Relaxed point defects in Cd5ZnO6 (C2/m)

Each is one defect in a periodic cell, named by the atoms that it adds and removes. Nearby atoms may have rearranged, and its site needn't be the most stable one. Unless it was free, the lattice is the bulk crystal's, which may come from another functional.

One interstitial Ga atom (Cd30GaO36Zn6, charge +3), loosely relaxed in r2SCAN:
73
Lattice="-6.6338 -4.9304 -5.349 -6.6338 4.9304 -5.349 3.7695 0 -10.6991" pbc="T T T"
Zn -7.555 0.001 -18.717
O -9.294 -0.001 -17.553
O -6.651 -1.608 -17.382
O -6.652 1.604 -17.385
Cd -11.334 0.001 -16.139
Cd -5.676 0 -16.08
Cd -2.898 -1.67 -16.043
Cd -2.899 1.67 -16.044
Cd -5.761 -3.181 -15.925
Cd -5.759 3.181 -15.926
O -1.808 -3.317 -14.669
O -4.687 -1.525 -14.655
O -7.734 0.001 -14.67
O -4.689 1.529 -14.657
O -1.809 3.316 -14.669
O -2.033 -0.001 -14.615
Cd -3.732 -3.27 -13.403
Cd -6.633 -1.579 -13.436
Cd -0.964 -1.632 -13.351
Zn -9.523 0.001 -13.45
Cd -6.631 1.579 -13.435
Cd -0.963 1.632 -13.352
Cd -3.732 3.27 -13.404
Zn -3.797 0 -13.348
O -5.684 -3.43 -12.227
O -8.619 -1.522 -12.151
O -11.292 0.002 -12.179
O -8.618 1.52 -12.152
O -5.68 3.424 -12.224
O -2.883 -1.548 -12.052
O -5.589 -0.002 -12.106
O -2.885 1.542 -12.057
O 0.011 -0.001 -12.016
Cd -7.421 -3.018 -10.974
Cd -7.42 3.022 -10.973
Cd -1.918 -3.295 -10.726
Cd -10.428 -1.628 -10.744
Cd -4.695 -1.618 -10.705
Cd -7.629 0 -10.729
Cd -10.428 1.629 -10.744
Cd -4.697 1.619 -10.708
Cd -1.918 3.295 -10.724
Cd -13.11 0 -10.617
Cd -1.926 0 -10.641
O -3.78 -3.37 -9.391
O -6.617 -1.583 -9.401
O 1.857 0.003 -9.429
O -6.617 1.586 -9.403
O -3.781 3.374 -9.39
O -9.616 -0.001 -9.263
O -0.934 -1.499 -9.19
O -3.965 0.002 -9.182
O -0.937 1.502 -9.191
Zn 0.172 -0.001 -8.154
Cd -5.719 -3.313 -8.094
Zn -5.763 0.003 -8.141
Cd -5.72 3.314 -8.093
Cd -2.888 -1.654 -8.018
Cd -8.522 -1.635 -8.036
Cd -8.521 1.637 -8.036
Cd -2.887 1.656 -8.018
O -4.836 -1.692 -6.789
O -7.377 0.002 -6.836
O -4.834 1.69 -6.788
O -7.603 -3.321 -6.688
O -7.601 3.322 -6.687
O -2.015 -0.003 -6.247
Cd -4.253 -0.003 -5.555
Ga -1.967 0.001 -4.306
O -0.154 0.003 -4.053
O -2.809 -1.582 -3.991
O -2.809 1.585 -3.99
Zn -1.904 -0.001 -1.756
